Relaxed structures from a DFT study of these cases:
- a single Ir adatom on bare β-Mo2N(001)
- a 2-atom Ir cluster on bare β-Mo2N(001)
- a 3-atom Ir cluster on bare β-Mo2N(001)
- a 4-atom Ir cluster on bare β-Mo2N(001)
- a 5-atom Ir cluster on bare β-Mo2N(001)
- a 6-atom Ir cluster on bare β-Mo2N(001)

They can include metastable forms and reference structures, such as a clean host or a free molecule. Learned potentials proposed many of the starting structures, and made any amorphous part.

A slab (Ir5Mo64N32), relaxed in PBEsol with the first 48 atoms held:
101
Lattice="12.0144 0 0 0 12.0144 0 0 0 24.9" pbc="T T F"
Mo 3.004 0 2
Mo 9.011 0 2
Mo 0 3.004 2
Mo 6.007 3.004 2
Mo 3.004 6.007 2
Mo 9.011 6.007 2
Mo 0 9.011 2
Mo 6.007 9.011 2
N 4.505 1.502 2.11
N 10.513 1.502 2.11
N 1.502 4.505 2.11
N 7.509 4.505 2.11
N 4.505 7.509 2.11
N 10.513 7.509 2.11
N 1.502 10.513 2.11
N 7.509 10.513 2.11
Mo 0 0 2.221
Mo 6.007 0 2.221
Mo 3.004 3.004 2.221
Mo 9.011 3.004 2.221
Mo 0 6.007 2.221
Mo 6.007 6.007 2.221
Mo 3.004 9.011 2.221
Mo 9.011 9.011 2.221
Mo 1.502 1.502 3.975
Mo 7.509 1.502 3.975
Mo 4.505 4.505 3.975
Mo 10.513 4.505 3.975
Mo 1.502 7.509 3.975
Mo 7.509 7.509 3.975
Mo 4.505 10.513 3.975
Mo 10.513 10.513 3.975
N 3.004 0 4.085
N 9.011 0 4.085
N 0 3.004 4.085
N 6.007 3.004 4.085
N 3.004 6.007 4.085
N 9.011 6.007 4.085
N 0 9.011 4.085
N 6.007 9.011 4.085
Mo 4.505 1.502 4.196
Mo 10.513 1.502 4.196
Mo 1.502 4.505 4.196
Mo 7.509 4.505 4.196
Mo 4.505 7.509 4.196
Mo 10.513 7.509 4.196
Mo 1.502 10.513 4.196
Mo 7.509 10.513 4.196
Mo 6.029 0.01 5.98
N 1.468 1.536 6.035
N 10.507 4.52 6.038
N 1.513 7.52 6.038
N 10.537 10.486 6.03
N 7.542 1.516 6.074
Mo 2.974 3.032 6.103
N 4.483 4.527 6.058
Mo 12.011 6.015 6.111
N 7.508 7.5 6.054
Mo 2.974 9.044 6.143
Mo 9.038 8.979 6.087
N 4.497 10.577 6.134
Mo 12.008 0.008 6.161
Mo 9.022 2.986 6.173
Mo -0.001 3.06 6.24
Mo 6.018 3.106 6.184
Mo 2.941 5.971 6.223
Mo 6.013 6.007 6.158
Mo 9.064 6.051 6.219
Mo 6.011 8.982 6.198
Mo 12.007 8.964 6.235
Mo 9.1 0.036 6.265
Mo 2.89 11.97 6.27
N 5.933 0.513 7.874
Mo 1.47 4.539 7.93
Mo 10.525 7.5 7.929
Mo 1.49 1.451 8.038
Mo 10.52 4.583 8.004
Mo 1.468 7.448 8.001
Mo 4.527 7.476 8.047
Mo 1.455 10.512 8.044
Mo 10.531 10.615 8.031
Mo 10.533 1.541 8.052
Mo 7.513 1.863 8.119
Mo 4.553 4.522 8.065
Mo 7.455 4.51 8.059
Mo 7.447 7.47 8.064
Mo 4.446 10.089 8.149
N 2.86 3.146 8.233
N 9.134 8.91 8.212
Mo 7.505 10.138 8.166
N 12.01 0.026 8.3
Mo 4.526 1.825 8.323
N 9.146 3.173 8.34
N 5.992 6.011 8.316
N 11.999 6.02 8.338
N 2.851 8.861 8.308
Ir 8.695 0.013 9.193
Ir 3.255 11.951 9.241
Ir 5.974 11.733 9.627
Ir 6.041 2.988 9.783
Ir 6.009 9.051 9.756

A slab (Ir5Mo64N32), relaxed in PBEsol with the first 48 atoms held:
101
Lattice="12.0144 0 0 0 12.0144 0 0 0 24.9" pbc="T T F"
Mo 3.004 0 2
Mo 9.011 0 2
Mo 0 3.004 2
Mo 6.007 3.004 2
Mo 3.004 6.007 2
Mo 9.011 6.007 2
Mo 0 9.011 2
Mo 6.007 9.011 2
N 4.505 1.502 2.11
N 10.513 1.502 2.11
N 1.502 4.505 2.11
N 7.509 4.505 2.11
N 4.505 7.509 2.11
N 10.513 7.509 2.11
N 1.502 10.513 2.11
N 7.509 10.513 2.11
Mo 0 0 2.221
Mo 6.007 0 2.221
Mo 3.004 3.004 2.221
Mo 9.011 3.004 2.221
Mo 0 6.007 2.221
Mo 6.007 6.007 2.221
Mo 3.004 9.011 2.221
Mo 9.011 9.011 2.221
Mo 1.502 1.502 3.975
Mo 7.509 1.502 3.975
Mo 4.505 4.505 3.975
Mo 10.513 4.505 3.975
Mo 1.502 7.509 3.975
Mo 7.509 7.509 3.975
Mo 4.505 10.513 3.975
Mo 10.513 10.513 3.975
N 3.004 0 4.085
N 9.011 0 4.085
N 0 3.004 4.085
N 6.007 3.004 4.085
N 3.004 6.007 4.085
N 9.011 6.007 4.085
N 0 9.011 4.085
N 6.007 9.011 4.085
Mo 4.505 1.502 4.196
Mo 10.513 1.502 4.196
Mo 1.502 4.505 4.196
Mo 7.509 4.505 4.196
Mo 4.505 7.509 4.196
Mo 10.513 7.509 4.196
Mo 1.502 10.513 4.196
Mo 7.509 10.513 4.196
Mo 5.958 0.036 6.028
N 1.512 1.497 6.048
N 4.511 4.506 6.048
N 10.538 4.477 6.043
N 1.516 7.495 6.044
Mo 8.995 9.011 6.03
N 4.494 10.52 6.04
N 7.51 1.505 6.052
Mo 3.007 2.998 6.12
Mo 0.03 5.95 6.135
N 10.54 10.527 6.062
Mo 3.01 0.011 6.248
Mo 12.007 0.014 6.178
Mo 9.099 0.077 6.208
Mo 5.975 2.966 6.239
Mo 9.012 2.997 6.18
Mo 2.968 5.95 6.232
Mo 6.011 5.994 6.169
N 7.538 7.498 6.156
Mo 2.998 9.028 6.151
Mo 5.934 8.975 6.198
Mo 0.071 9.059 6.212
Mo 0.044 2.991 6.252
Mo 9.025 5.958 6.328
Mo 4.516 1.501 7.924
Mo 1.537 4.483 7.939
Mo 1.552 1.508 8.014
Mo 10.479 1.46 8.043
Mo 4.449 4.445 8.013
Mo 10.499 4.506 8.05
Mo 1.496 7.494 8.007
Mo 4.441 7.551 8.043
Mo 10.761 7.564 7.998
N 9.449 9.036 7.977
Mo 1.5 10.505 7.952
Mo 7.376 10.572 8.023
N 5.93 0.055 8.121
Mo 7.64 1.425 8.069
Mo 7.506 4.451 8.068
Mo 4.522 10.392 8.079
Mo 10.648 10.693 8.076
Mo 7.033 7.469 8.186
N 3 2.971 8.334
N 9.03 2.986 8.303
N 0.117 5.894 8.301
N 5.821 5.874 8.324
N 2.921 9.016 8.301
N 0.132 0.097 8.367
Ir 8.952 6.247 9.189
Ir 8.731 8.776 9.748
Ir 6.11 9.267 9.737
Ir 8.806 11.661 9.665
Ir 7.672 10.304 11.374

A slab (Ir5Mo64N32), relaxed in PBEsol with the first 48 atoms held:
101
Lattice="12.0144 0 0 0 12.0144 0 0 0 24.9" pbc="T T F"
Mo 3.004 0 2
Mo 9.011 0 2
Mo 0 3.004 2
Mo 6.007 3.004 2
Mo 3.004 6.007 2
Mo 9.011 6.007 2
Mo 0 9.011 2
Mo 6.007 9.011 2
N 4.505 1.502 2.11
N 10.513 1.502 2.11
N 1.502 4.505 2.11
N 7.509 4.505 2.11
N 4.505 7.509 2.11
N 10.513 7.509 2.11
N 1.502 10.513 2.11
N 7.509 10.513 2.11
Mo 0 0 2.221
Mo 6.007 0 2.221
Mo 3.004 3.004 2.221
Mo 9.011 3.004 2.221
Mo 0 6.007 2.221
Mo 6.007 6.007 2.221
Mo 3.004 9.011 2.221
Mo 9.011 9.011 2.221
Mo 1.502 1.502 3.975
Mo 7.509 1.502 3.975
Mo 4.505 4.505 3.975
Mo 10.513 4.505 3.975
Mo 1.502 7.509 3.975
Mo 7.509 7.509 3.975
Mo 4.505 10.513 3.975
Mo 10.513 10.513 3.975
N 3.004 0 4.085
N 9.011 0 4.085
N 0 3.004 4.085
N 6.007 3.004 4.085
N 3.004 6.007 4.085
N 9.011 6.007 4.085
N 0 9.011 4.085
N 6.007 9.011 4.085
Mo 4.505 1.502 4.196
Mo 10.513 1.502 4.196
Mo 1.502 4.505 4.196
Mo 7.509 4.505 4.196
Mo 4.505 7.509 4.196
Mo 10.513 7.509 4.196
Mo 1.502 10.513 4.196
Mo 7.509 10.513 4.196
N 7.5 7.528 6.033
N 4.519 10.508 6.034
N 10.506 10.518 6.037
N 7.511 1.486 6.055
N 4.521 4.492 6.066
Mo 6.04 5.995 6.13
Mo 3.113 6.162 6.125
N 1.475 7.528 6.059
Mo 3.003 9.025 6.128
Mo 8.997 9.022 6.107
Mo 6.04 11.988 6.119
Mo 12.012 0.007 6.172
N 1.507 1.505 6.163
Mo 3.111 2.867 6.231
Mo 11.923 2.933 6.179
Mo 6.01 3.011 6.198
Mo 9.01 2.992 6.184
N 10.501 4.516 6.179
Mo 9.005 6.055 6.227
Mo 11.892 6.091 6.22
Mo 0.005 9.026 6.234
Mo 6.051 9.058 6.234
Mo 2.981 11.944 6.229
Mo 8.995 11.988 6.246
Mo 1.742 4.714 7.64
Mo 1.47 10.389 7.944
Mo 7.509 10.493 7.938
Mo 10.442 1.448 8.043
Mo 4.447 7.447 8.012
Mo 7.502 7.552 8.001
Mo 4.527 10.479 8.002
Mo 10.495 10.465 8.004
Mo 7.373 1.534 8.053
Mo 7.351 4.423 8.06
Mo 4.51 4.744 8.097
Mo 1.628 7.523 8.075
Mo 10.4 7.507 8.086
Mo 1.539 1.123 8.231
Mo 4.487 1.314 8.172
N 8.89 2.901 8.308
Mo 10.089 4.588 8.259
N 6.093 6.132 8.289
N 8.98 9.043 8.307
N 3.048 9.056 8.31
N 11.952 11.85 8.332
N 6.049 11.902 8.29
Ir 0.137 3.162 8.762
Ir 0.2 5.877 9.345
N 3.045 1.141 9.45
Ir 2.892 3.151 9.365
N 10.238 6.124 9.438
Ir 5.701 3.078 9.545
Ir 2.754 5.738 9.737

A slab (Ir5Mo64N32, net moment 0.9 μB), relaxed in r2SCAN+rVV10 with the first 48 atoms held:
101
Lattice="12.0144 0 0 0 12.0144 0 0 0 24.9" pbc="T T F"
Mo 3.004 0 2
Mo 9.011 0 2
Mo 0 3.004 2
Mo 6.007 3.004 2
Mo 3.004 6.007 2
Mo 9.011 6.007 2
Mo 0 9.011 2
Mo 6.007 9.011 2
N 4.505 1.502 2.11
N 10.513 1.502 2.11
N 1.502 4.505 2.11
N 7.509 4.505 2.11
N 4.505 7.509 2.11
N 10.513 7.509 2.11
N 1.502 10.513 2.11
N 7.509 10.513 2.11
Mo 0 0 2.221
Mo 6.007 0 2.221
Mo 3.004 3.004 2.221
Mo 9.011 3.004 2.221
Mo 0 6.007 2.221
Mo 6.007 6.007 2.221
Mo 3.004 9.011 2.221
Mo 9.011 9.011 2.221
Mo 1.502 1.502 3.975
Mo 7.509 1.502 3.975
Mo 4.505 4.505 3.975
Mo 10.513 4.505 3.975
Mo 1.502 7.509 3.975
Mo 7.509 7.509 3.975
Mo 4.505 10.513 3.975
Mo 10.513 10.513 3.975
N 3.004 0 4.085
N 9.011 0 4.085
N 0 3.004 4.085
N 6.007 3.004 4.085
N 3.004 6.007 4.085
N 9.011 6.007 4.085
N 0 9.011 4.085
N 6.007 9.011 4.085
Mo 4.505 1.502 4.196
Mo 10.513 1.502 4.196
Mo 1.502 4.505 4.196
Mo 7.509 4.505 4.196
Mo 4.505 7.509 4.196
Mo 10.513 7.509 4.196
Mo 1.502 10.513 4.196
Mo 7.509 10.513 4.196
Mo 6.026 0.017 5.971
N 1.469 1.535 6.047
N 10.536 10.482 6.044
N 7.542 1.509 6.088
Mo 2.984 3.022 6.074
N 4.484 4.528 6.072
N 10.503 4.515 6.054
Mo 0 6.015 6.125
N 1.521 7.522 6.052
N 7.507 7.5 6.068
Mo 9.03 8.986 6.074
Mo 12.006 0.005 6.178
Mo 9.018 2.978 6.195
Mo 6.029 3.117 6.213
Mo 6.015 6.007 6.183
Mo 9.076 6.059 6.246
Mo 6.025 8.996 6.227
Mo 2.979 9.053 6.163
N 4.499 10.593 6.157
Mo 9.111 0.04 6.294
Mo 0.008 3.067 6.271
Mo 2.936 5.96 6.252
Mo 12.008 8.958 6.266
Mo 2.869 11.955 6.296
N 5.919 0.523 7.888
Mo 1.486 4.523 7.943
Mo 10.523 7.501 7.944
Mo 10.525 4.595 8.031
Mo 1.474 7.431 8.027
Mo 1.477 1.417 8.066
Mo 10.528 1.552 8.073
Mo 7.501 1.877 8.144
Mo 4.586 4.539 8.092
Mo 7.461 4.502 8.085
Mo 4.526 7.485 8.071
Mo 7.445 7.466 8.093
Mo 1.46 10.498 8.064
Mo 10.538 10.64 8.06
N 2.882 3.127 8.214
N 9.141 8.919 8.216
Mo 4.454 10.075 8.178
Mo 7.491 10.121 8.198
N 12.009 0.023 8.347
Mo 4.547 1.843 8.413
N 9.159 3.181 8.389
N 6.003 6.019 8.367
N 12.007 6.015 8.384
N 2.841 8.855 8.358
Ir 8.684 0.015 9.212
Ir 3.259 11.953 9.272
Ir 5.972 11.728 9.655
Ir 6.013 9.044 9.818
Ir 6.05 2.994 9.862

A slab (Ir5Mo64N32), relaxed in RPBE with the first 48 atoms held:
101
Lattice="12.0144 0 0 0 12.0144 0 0 0 24.9" pbc="T T F"
Mo 3.004 0 2
Mo 9.011 0 2
Mo 0 3.004 2
Mo 6.007 3.004 2
Mo 3.004 6.007 2
Mo 9.011 6.007 2
Mo 0 9.011 2
Mo 6.007 9.011 2
N 4.505 1.502 2.11
N 10.513 1.502 2.11
N 1.502 4.505 2.11
N 7.509 4.505 2.11
N 4.505 7.509 2.11
N 10.513 7.509 2.11
N 1.502 10.513 2.11
N 7.509 10.513 2.11
Mo 0 0 2.221
Mo 6.007 0 2.221
Mo 3.004 3.004 2.221
Mo 9.011 3.004 2.221
Mo 0 6.007 2.221
Mo 6.007 6.007 2.221
Mo 3.004 9.011 2.221
Mo 9.011 9.011 2.221
Mo 1.502 1.502 3.975
Mo 7.509 1.502 3.975
Mo 4.505 4.505 3.975
Mo 10.513 4.505 3.975
Mo 1.502 7.509 3.975
Mo 7.509 7.509 3.975
Mo 4.505 10.513 3.975
Mo 10.513 10.513 3.975
N 3.004 0 4.085
N 9.011 0 4.085
N 0 3.004 4.085
N 6.007 3.004 4.085
N 3.004 6.007 4.085
N 9.011 6.007 4.085
N 0 9.011 4.085
N 6.007 9.011 4.085
Mo 4.505 1.502 4.196
Mo 10.513 1.502 4.196
Mo 1.502 4.505 4.196
Mo 7.509 4.505 4.196
Mo 4.505 7.509 4.196
Mo 10.513 7.509 4.196
Mo 1.502 10.513 4.196
Mo 7.509 10.513 4.196
Mo 6.01 0.004 5.989
N 1.497 1.51 6.138
N 7.509 1.502 6.137
N 4.499 4.512 6.14
N 10.511 4.505 6.103
N 1.506 7.514 6.103
N 7.517 7.504 6.137
N 4.508 10.516 6.133
N 10.518 10.507 6.14
Mo 2.965 3.045 6.248
Mo 9.01 3.002 6.242
Mo 0.002 6.01 6.194
Mo 3.01 9.018 6.247
Mo 9.051 8.972 6.249
Mo 0.001 0.001 6.268
Mo 9.082 0.053 6.274
Mo 0.03 3.043 6.325
Mo 6.059 3.074 6.273
Mo 2.967 5.981 6.326
Mo 6.007 6.009 6.268
Mo 9.051 6.039 6.326
Mo 5.959 8.945 6.272
Mo 11.987 8.974 6.326
Mo 2.938 11.966 6.272
N 5.992 12.001 8.048
Mo 1.489 4.521 8.062
Mo 10.54 4.532 8.102
Mo 1.479 7.486 8.101
Mo 10.527 7.496 8.063
Mo 1.647 1.426 8.195
Mo 10.426 1.406 8.178
Mo 4.462 1.517 8.186
Mo 7.649 1.643 8.2
Mo 4.585 4.364 8.197
Mo 7.413 4.418 8.181
Mo 4.606 7.604 8.177
Mo 7.434 7.657 8.196
Mo 4.379 10.386 8.196
Mo 7.522 10.474 8.197
Mo 1.596 10.613 8.178
Mo 10.372 10.592 8.198
N 0.002 0.002 8.421
N 6.008 6.01 8.419
N 2.913 3.099 8.454
N 9.116 3.108 8.455
N 0.002 6.009 8.479
N 2.902 8.91 8.456
N 9.106 8.922 8.455
Ir 3.258 0.038 9.898
Ir 5.98 2.758 9.877
Ir 6.044 9.267 9.901
Ir 8.762 11.983 9.881
Ir 6.021 0.021 10.03

A slab (Ir5Mo64N32, net moment 0.8 μB), relaxed in r2SCAN+rVV10 with the first 48 atoms held:
101
Lattice="12.0144 0 0 0 12.0144 0 0 0 24.9" pbc="T T F"
Mo 3.004 0 2
Mo 9.011 0 2
Mo 0 3.004 2
Mo 6.007 3.004 2
Mo 3.004 6.007 2
Mo 9.011 6.007 2
Mo 0 9.011 2
Mo 6.007 9.011 2
N 4.505 1.502 2.11
N 10.513 1.502 2.11
N 1.502 4.505 2.11
N 7.509 4.505 2.11
N 4.505 7.509 2.11
N 10.513 7.509 2.11
N 1.502 10.513 2.11
N 7.509 10.513 2.11
Mo 0 0 2.221
Mo 6.007 0 2.221
Mo 3.004 3.004 2.221
Mo 9.011 3.004 2.221
Mo 0 6.007 2.221
Mo 6.007 6.007 2.221
Mo 3.004 9.011 2.221
Mo 9.011 9.011 2.221
Mo 1.502 1.502 3.975
Mo 7.509 1.502 3.975
Mo 4.505 4.505 3.975
Mo 10.513 4.505 3.975
Mo 1.502 7.509 3.975
Mo 7.509 7.509 3.975
Mo 4.505 10.513 3.975
Mo 10.513 10.513 3.975
N 3.004 0 4.085
N 9.011 0 4.085
N 0 3.004 4.085
N 6.007 3.004 4.085
N 3.004 6.007 4.085
N 9.011 6.007 4.085
N 0 9.011 4.085
N 6.007 9.011 4.085
Mo 4.505 1.502 4.196
Mo 10.513 1.502 4.196
Mo 1.502 4.505 4.196
Mo 7.509 4.505 4.196
Mo 4.505 7.509 4.196
Mo 10.513 7.509 4.196
Mo 1.502 10.513 4.196
Mo 7.509 10.513 4.196
Mo 5.96 0.033 6.01
Mo 8.991 9.007 6.003
N 1.506 1.493 6.065
N 7.505 1.505 6.067
Mo 3.006 2.996 6.137
N 4.511 4.512 6.062
N 10.536 4.478 6.056
Mo 0.027 5.953 6.149
N 1.514 7.498 6.06
N 4.495 10.525 6.055
N 10.532 10.522 6.075
Mo 12 0.013 6.197
Mo 9.108 0.089 6.231
Mo 9.011 2.996 6.197
Mo 6.017 5.999 6.191
N 7.545 7.5 6.179
Mo 3.004 9.025 6.17
Mo 5.928 8.97 6.226
Mo 0.071 9.069 6.236
Mo 3.014 0.018 6.282
Mo 0.048 2.997 6.286
Mo 5.963 2.957 6.269
Mo 2.956 5.944 6.263
Mo 9.019 5.951 6.36
Mo 4.528 1.491 7.945
Mo 1.551 1.513 8.043
Mo 4.439 4.438 8.039
Mo 1.528 4.493 7.959
Mo 1.463 7.511 8.036
Mo 10.736 7.588 8.015
N 9.398 9.056 7.978
Mo 1.491 10.5 7.967
Mo 7.407 10.568 8.038
N 5.939 0.04 8.113
Mo 7.658 1.421 8.101
Mo 10.485 1.461 8.06
Mo 7.502 4.452 8.094
Mo 10.475 4.52 8.078
Mo 4.434 7.537 8.07
Mo 4.52 10.363 8.116
Mo 10.633 10.704 8.101
Mo 7.006 7.481 8.219
N 9.034 2.987 8.342
N 0.094 5.897 8.338
N 2.907 9.006 8.344
N 0.138 0.101 8.414
N 2.994 2.969 8.381
N 5.816 5.86 8.37
Ir 8.935 6.254 9.235
Ir 8.801 11.671 9.72
Ir 8.737 8.776 9.787
Ir 6.1 9.287 9.78
Ir 7.672 10.299 11.422

A slab (Ir5Mo64N32), relaxed in RPBE with the first 48 atoms held:
101
Lattice="12.0144 0 0 0 12.0144 0 0 0 24.9" pbc="T T F"
Mo 3.004 0 2
Mo 9.011 0 2
Mo 0 3.004 2
Mo 6.007 3.004 2
Mo 3.004 6.007 2
Mo 9.011 6.007 2
Mo 0 9.011 2
Mo 6.007 9.011 2
N 4.505 1.502 2.11
N 10.513 1.502 2.11
N 1.502 4.505 2.11
N 7.509 4.505 2.11
N 4.505 7.509 2.11
N 10.513 7.509 2.11
N 1.502 10.513 2.11
N 7.509 10.513 2.11
Mo 0 0 2.221
Mo 6.007 0 2.221
Mo 3.004 3.004 2.221
Mo 9.011 3.004 2.221
Mo 0 6.007 2.221
Mo 6.007 6.007 2.221
Mo 3.004 9.011 2.221
Mo 9.011 9.011 2.221
Mo 1.502 1.502 3.975
Mo 7.509 1.502 3.975
Mo 4.505 4.505 3.975
Mo 10.513 4.505 3.975
Mo 1.502 7.509 3.975
Mo 7.509 7.509 3.975
Mo 4.505 10.513 3.975
Mo 10.513 10.513 3.975
N 3.004 0 4.085
N 9.011 0 4.085
N 0 3.004 4.085
N 6.007 3.004 4.085
N 3.004 6.007 4.085
N 9.011 6.007 4.085
N 0 9.011 4.085
N 6.007 9.011 4.085
Mo 4.505 1.502 4.196
Mo 10.513 1.502 4.196
Mo 1.502 4.505 4.196
Mo 7.509 4.505 4.196
Mo 4.505 7.509 4.196
Mo 10.513 7.509 4.196
Mo 1.502 10.513 4.196
Mo 7.509 10.513 4.196
Mo 9.021 9.006 5.987
N 1.495 1.497 6.112
N 7.513 1.509 6.118
N 4.505 4.508 6.115
N 10.517 4.498 6.141
N 1.51 7.501 6.104
N 4.5 10.519 6.11
N 10.524 10.506 6.137
Mo 5.97 0.036 6.171
Mo 2.998 3.003 6.212
Mo 0.024 5.953 6.219
N 7.51 7.513 6.162
Mo 2.998 0.012 6.342
Mo 9.09 0.071 6.287
Mo 0.028 3.016 6.335
Mo 5.964 2.966 6.322
Mo 9.011 3.006 6.273
Mo 2.975 5.979 6.326
Mo 5.997 6.011 6.25
Mo 9 5.99 6.292
Mo 5.925 8.941 6.279
Mo 3.02 9.024 6.251
Mo 0.075 9.065 6.307
Mo 12.001 12.01 6.266
Mo 4.505 1.524 8.049
N 9.115 9.002 8.019
Mo 1.513 1.522 8.113
Mo 1.514 4.5 8.06
Mo 4.478 4.468 8.116
Mo 1.461 7.517 8.106
Mo 10.526 7.471 8.135
Mo 1.497 10.501 8.072
Mo 7.619 1.398 8.185
Mo 10.45 1.439 8.18
Mo 7.608 4.573 8.198
Mo 10.449 4.637 8.194
Mo 7.336 7.348 8.223
Mo 4.543 7.578 8.171
Mo 4.588 10.396 8.195
Mo 7.494 10.566 8.157
Mo 10.556 10.649 8.196
N 5.918 0.078 8.319
N 9.036 2.996 8.437
N 2.942 9.006 8.443
N 0.097 0.05 8.499
N 2.984 3.002 8.485
N 5.89 5.902 8.468
N 0.09 5.957 8.457
Ir 9.029 6.258 9.85
Ir 6.188 9.187 9.846
Ir 8.799 11.708 9.925
Ir 8.891 8.936 10.005
Ir 7.605 10.271 11.635

A slab (Ir6Mo64N32), relaxed in PBEsol with the first 48 atoms held:
102
Lattice="12.0144 0 0 0 12.0144 0 0 0 24.9" pbc="T T F"
Mo 3.004 0 2
Mo 9.011 0 2
Mo 0 3.004 2
Mo 6.007 3.004 2
Mo 3.004 6.007 2
Mo 9.011 6.007 2
Mo 0 9.011 2
Mo 6.007 9.011 2
N 4.505 1.502 2.11
N 10.513 1.502 2.11
N 1.502 4.505 2.11
N 7.509 4.505 2.11
N 4.505 7.509 2.11
N 10.513 7.509 2.11
N 1.502 10.513 2.11
N 7.509 10.513 2.11
Mo 0 0 2.221
Mo 6.007 0 2.221
Mo 3.004 3.004 2.221
Mo 9.011 3.004 2.221
Mo 0 6.007 2.221
Mo 6.007 6.007 2.221
Mo 3.004 9.011 2.221
Mo 9.011 9.011 2.221
Mo 1.502 1.502 3.975
Mo 7.509 1.502 3.975
Mo 4.505 4.505 3.975
Mo 10.513 4.505 3.975
Mo 1.502 7.509 3.975
Mo 7.509 7.509 3.975
Mo 4.505 10.513 3.975
Mo 10.513 10.513 3.975
N 3.004 0 4.085
N 9.011 0 4.085
N 0 3.004 4.085
N 6.007 3.004 4.085
N 3.004 6.007 4.085
N 9.011 6.007 4.085
N 0 9.011 4.085
N 6.007 9.011 4.085
Mo 4.505 1.502 4.196
Mo 10.513 1.502 4.196
Mo 1.502 4.505 4.196
Mo 7.509 4.505 4.196
Mo 4.505 7.509 4.196
Mo 10.513 7.509 4.196
Mo 1.502 10.513 4.196
Mo 7.509 10.513 4.196
Mo 6.007 0 5.868
N 10.507 4.5 6.045
N 1.507 7.514 6.045
Mo 0 0 6.093
N 1.496 1.514 6.055
N 7.501 1.494 6.083
Mo 2.967 3.04 6.14
N 4.494 4.511 6.055
Mo 0 6.007 6.128
Mo 6.007 6.007 6.094
N 7.521 7.503 6.055
Mo 9.047 8.974 6.14
N 4.513 10.52 6.083
N 10.519 10.501 6.055
Mo 9.066 0.042 6.205
Mo 0.032 3.046 6.247
Mo 9 2.994 6.158
Mo 6.05 3.059 6.205
Mo 2.962 5.976 6.247
Mo 9.053 6.038 6.246
Mo 3.014 9.021 6.158
Mo 5.965 8.956 6.205
Mo 11.983 8.969 6.247
Mo 2.949 11.972 6.205
N 6.007 0 7.872
Mo 10.544 1.466 8.032
Mo 1.494 4.513 7.953
Mo 7.474 4.537 8.032
Mo 10.544 4.536 8.012
Mo 1.47 7.478 8.012
Mo 4.541 7.477 8.032
Mo 10.52 7.502 7.953
Mo 1.47 10.549 8.032
Mo 1.646 1.448 8.064
Mo 4.608 1.398 8.127
Mo 7.682 1.673 8.106
Mo 4.56 4.363 8.064
Mo 7.454 7.652 8.064
Mo 4.333 10.342 8.106
Mo 7.407 10.617 8.126
Mo 10.369 10.567 8.064
N 0 0 8.186
N 6.007 6.007 8.187
N 2.938 3.07 8.278
N 9.124 3.117 8.297
N 0 6.007 8.328
N 2.89 8.898 8.297
N 9.076 8.945 8.278
Ir 8.949 0.053 9.626
Ir 6.061 2.94 9.624
Ir 5.954 9.074 9.624
Ir 3.066 11.961 9.626
Ir 5.159 0.849 10.564
Ir 6.857 11.165 10.564

A slab (Ir6Mo64N32), relaxed in PBEsol with the first 48 atoms held:
102
Lattice="12.0144 0 0 0 12.0144 0 0 0 24.9" pbc="T T F"
Mo 3.004 0 2
Mo 9.011 0 2
Mo 0 3.004 2
Mo 6.007 3.004 2
Mo 3.004 6.007 2
Mo 9.011 6.007 2
Mo 0 9.011 2
Mo 6.007 9.011 2
N 4.505 1.502 2.11
N 10.513 1.502 2.11
N 1.502 4.505 2.11
N 7.509 4.505 2.11
N 4.505 7.509 2.11
N 10.513 7.509 2.11
N 1.502 10.513 2.11
N 7.509 10.513 2.11
Mo 0 0 2.221
Mo 6.007 0 2.221
Mo 3.004 3.004 2.221
Mo 9.011 3.004 2.221
Mo 0 6.007 2.221
Mo 6.007 6.007 2.221
Mo 3.004 9.011 2.221
Mo 9.011 9.011 2.221
Mo 1.502 1.502 3.975
Mo 7.509 1.502 3.975
Mo 4.505 4.505 3.975
Mo 10.513 4.505 3.975
Mo 1.502 7.509 3.975
Mo 7.509 7.509 3.975
Mo 4.505 10.513 3.975
Mo 10.513 10.513 3.975
N 3.004 0 4.085
N 9.011 0 4.085
N 0 3.004 4.085
N 6.007 3.004 4.085
N 3.004 6.007 4.085
N 9.011 6.007 4.085
N 0 9.011 4.085
N 6.007 9.011 4.085
Mo 4.505 1.502 4.196
Mo 10.513 1.502 4.196
Mo 1.502 4.505 4.196
Mo 7.509 4.505 4.196
Mo 4.505 7.509 4.196
Mo 10.513 7.509 4.196
Mo 1.502 10.513 4.196
Mo 7.509 10.513 4.196
Mo 5.991 0.018 5.937
N 10.512 4.506 6.043
N 1.502 7.509 6.043
N 1.494 1.512 6.063
N 7.516 1.505 6.085
Mo 2.94 3.068 6.13
N 4.495 4.513 6.062
Mo 0 6.008 6.117
N 7.517 7.497 6.054
Mo 9.065 8.957 6.107
N 4.501 10.506 6.082
N 10.525 10.504 6.053
Mo 9.101 0.081 6.207
Mo 0.023 3.042 6.248
Mo 9.021 3.01 6.162
Mo 6.075 3.072 6.194
Mo 2.966 5.984 6.247
Mo 6.01 6.003 6.154
Mo 9.052 6.036 6.242
Mo 5.927 8.92 6.204
Mo 2.998 9.002 6.163
Mo 11.986 8.97 6.241
Mo 2.933 11.945 6.193
Mo 0.005 12.011 6.154
N 5.961 0.027 7.935
Mo 1.487 4.521 7.949
Mo 10.524 7.498 7.939
Mo 4.448 1.555 8.019
Mo 10.534 4.535 8.011
Mo 1.473 7.489 8.01
Mo 7.535 10.473 7.955
Mo 1.635 1.416 8.076
Mo 10.478 1.431 8.059
Mo 7.682 1.665 8.109
Mo 4.591 4.372 8.076
Mo 7.418 4.449 8.072
Mo 4.58 7.55 8.059
Mo 7.415 7.61 8.073
Mo 4.356 10.342 8.106
Mo 1.565 10.604 8.073
Mo 10.414 10.607 8.072
N 9.095 8.927 8.215
N 0.002 0.006 8.265
N 2.913 3.095 8.274
N 9.12 3.106 8.324
N -0.001 6.009 8.318
N 6 6.007 8.265
N 2.903 8.903 8.324
Ir 3.268 0.028 9.646
Ir 5.979 2.74 9.642
Ir 6.194 9.313 9.674
Ir 8.709 11.835 9.658
Ir 5.937 0.077 9.892
Ir 7.325 10.713 11.356
